Relaxed structures: R-3m Ba3V2O8(0001) on R-3m Ba3Nb2O8(0001)

1 cell of Ba3V2O8(0001) on 1 of Ba3Nb2O8(0001), with [2-1-10] along [1-210]; the film is strained by +4.4% and +4.4% in the plane and −2.6% along its normal. The learned potential PET-MAD placed the film on the substrate, for up to three pairs of terminations. DFT then relaxed up to 6 Å on each side of the interface, with the rest of the substrate held and the rest of the film rigid, and the same atoms of each slab alone.

The strained slab of R-3m Ba3V2O8(0001) alone (9 Ba, 24 O and 6 V atoms), relaxed in r2SCAN+rVV10:
39
Lattice="6.0061 0 0 -3.003 5.2014 0 0 0 32" pbc="T T F"
Ba 0.016 0.016 6.54
O 2.708 0.16 6.944
O 4.575 2.263 7.032
O 1.815 2.832 7.034
V 3.027 1.732 7.561
O -2.966 5.171 8.948
Ba 0.026 3.533 9.017
O 3.017 1.637 9.256
V 0.03 0.001 10.65
O -0.167 1.623 11.182
O 1.727 4.222 11.185
O -1.471 4.561 11.183
Ba 3.033 1.735 11.789
Ba 0.028 3.47 13.295
O 4.536 0.648 13.9
O 1.342 0.976 13.901
O 3.222 3.58 13.903
V 0.03 0.002 14.456
O 0.028 3.467 15.847
Ba 3.034 1.737 15.998
O 0.029 0.002 16.15
V 0.03 3.469 17.542
O -1.276 2.488 18.098
O 1.533 2.828 18.096
O -0.167 5.091 18.096
Ba 0.03 0.001 18.702
Ba 3.031 1.736 20.208
O 0.219 1.846 20.816
O -1.47 4.116 20.813
O 1.342 4.443 20.814
V 0.03 3.469 21.346
O 3.054 1.715 22.731
Ba 0.021 0.014 22.991
O 0.034 3.463 23.046
V 3.036 1.734 24.429
O 1.815 0.657 24.976
O 4.575 1.223 24.995
O 2.703 3.33 24.967
Ba 0.033 3.474 25.462
